Relaxed structures: monolayer GeSe on Hf(0001)

The learned potential PET-MAD placed the sheet on the contact. DFT then relaxed the sheet and the contact's outer planes.

The sheet on a slab of the contact (Ge12Hf48Se12), relaxed in r2SCAN+rVV10:
72
Lattice="0 9.2557 0 -11.3049 0 0 0 0 27.651" pbc="T T F"
Hf -9.421 0 7.054
Hf -3.768 0 7.054
Hf -6.595 1.543 7.054
Hf -0.942 1.543 7.054
Hf -9.421 3.085 7.054
Hf -3.768 3.085 7.054
Hf -6.595 4.628 7.054
Hf -0.942 4.628 7.054
Hf -9.421 6.17 7.054
Hf -3.768 6.17 7.054
Hf -6.595 7.713 7.054
Hf -0.942 7.713 7.054
Hf -5.652 0 9.42
Hf 0 0 9.42
Hf -8.479 1.543 9.42
Hf -2.826 1.543 9.42
Hf -5.652 3.085 9.42
Hf 0 3.085 9.42
Hf -8.479 4.628 9.42
Hf -2.826 4.628 9.42
Hf -5.652 6.17 9.42
Hf 0 6.17 9.42
Hf -8.479 7.713 9.42
Hf -2.826 7.713 9.42
Hf -9.421 0 12.056
Hf -3.768 0 12.056
Hf -6.595 1.543 12.056
Hf -0.942 1.543 12.056
Hf -9.421 3.085 12.056
Hf -3.768 3.085 12.056
Hf -6.595 4.628 12.056
Hf -0.942 4.628 12.056
Hf -9.421 6.17 12.056
Hf -3.768 6.17 12.056
Hf -6.595 7.713 12.056
Hf -0.942 7.713 12.056
Hf -8.419 1.534 14.413
Hf -8.395 4.62 14.44
Hf -5.51 9.244 14.4
Hf -11.152 0.03 14.517
Hf -2.732 1.496 14.523
Hf -5.591 2.995 14.538
Hf -11.197 3.161 14.465
Hf -2.754 4.604 14.485
Hf -11.18 6.188 14.5
Hf -5.597 6.158 14.518
Hf -2.71 7.647 14.55
Hf -8.32 7.788 14.463
Se -4.618 4.562 16.398
Se -1.673 3.022 16.5
Se -7.523 3.065 16.526
Se -4.65 7.754 16.522
Se -1.627 9.095 16.467
Ge -7.043 0.492 16.615
Se -9.995 7.84 16.558
Ge -8.032 6.067 16.725
Ge -10.047 2.194 16.755
Ge -4.501 1.053 16.916
Ge -10.232 4.721 16.857
Ge -1.416 5.494 16.935
Se -10.607 1.613 18.947
Se -7.231 6.083 18.924
Ge -6.195 0.478 18.994
Ge -9.286 8.758 19.124
Ge -9.128 4.378 19.416
Se -3.61 3.288 19.497
Ge -1.845 5.063 19.565
Se -3.304 6.999 19.912
Ge -1.627 8.686 19.852
Se -7.217 2.544 20.013
Se -10.909 7.317 20.197
Ge -5.507 4.34 20.412

The sheet on a slab of the contact (Ge12Hf60Se12), relaxed in r2SCAN+rVV10:
84
Lattice="0 9.2557 0 -11.3049 0 0 0 0 29.9178" pbc="T T F"
Hf -5.652 0 7.052
Hf 0 0 7.052
Hf -8.479 1.543 7.052
Hf -2.826 1.543 7.052
Hf -5.652 3.085 7.052
Hf 0 3.085 7.052
Hf -8.479 4.628 7.052
Hf -2.826 4.628 7.052
Hf -5.652 6.17 7.052
Hf 0 6.17 7.052
Hf -8.479 7.713 7.052
Hf -2.826 7.713 7.052
Hf -9.421 0 9.424
Hf -3.768 0 9.424
Hf -6.595 1.543 9.424
Hf -0.942 1.543 9.424
Hf -9.421 3.085 9.424
Hf -3.768 3.085 9.424
Hf -6.595 4.628 9.424
Hf -0.942 4.628 9.424
Hf -9.421 6.17 9.424
Hf -3.768 6.17 9.424
Hf -6.595 7.713 9.424
Hf -0.942 7.713 9.424
Hf -5.652 0 12.005
Hf 0 0 12.005
Hf -8.479 1.543 12.005
Hf -2.826 1.543 12.005
Hf -5.652 3.085 12.005
Hf 0 3.085 12.005
Hf -8.479 4.628 12.005
Hf -2.826 4.628 12.005
Hf -5.652 6.17 12.005
Hf 0 6.17 12.005
Hf -8.479 7.713 12.005
Hf -2.826 7.713 12.005
Hf -9.421 0 14.532
Hf -3.768 0 14.532
Hf -6.595 1.543 14.532
Hf -0.942 1.543 14.532
Hf -9.421 3.085 14.532
Hf -3.768 3.085 14.532
Hf -6.595 4.628 14.532
Hf -0.942 4.628 14.532
Hf -9.421 6.17 14.532
Hf -3.768 6.17 14.532
Hf -6.595 7.713 14.532
Hf -0.942 7.713 14.532
Hf -2.744 1.491 16.948
Hf -11.209 3.148 16.913
Hf -5.573 9.247 16.91
Hf -11.156 0.049 17.026
Hf -8.425 1.534 16.979
Hf -8.4 4.615 16.977
Hf -2.782 4.603 17.001
Hf -5.594 6.148 17.042
Hf -11.092 6.211 16.979
Hf -2.718 7.643 17.023
Hf -8.336 7.769 17
Hf -5.617 3.005 17.074
Se -1.741 3.011 18.946
Se -1.71 9.149 18.911
Se -7.544 3.095 19.044
Se -4.603 4.523 18.998
Se -4.697 7.762 19.009
Ge -1.404 5.856 19.114
Se -10.059 7.897 19.128
Ge -6.995 0.594 19.251
Ge -4.395 1.126 19.255
Ge -10.55 2.107 19.291
Ge -8.319 6.059 19.27
Ge -10.444 4.65 19.37
Se -1.861 6.761 21.293
Ge -5.583 0.576 21.424
Se -7.277 6.16 21.39
Se -10.565 1.471 21.573
Ge -8.04 3.799 21.652
Ge -9.02 8.621 21.691
Ge -4.177 4.726 21.789
Ge -0.368 4.85 22.009
Se -2.285 3.333 22.346
Se -5.874 2.882 22.446
Ge -0.946 8.951 22.536
Se -10.361 7.781 23.511
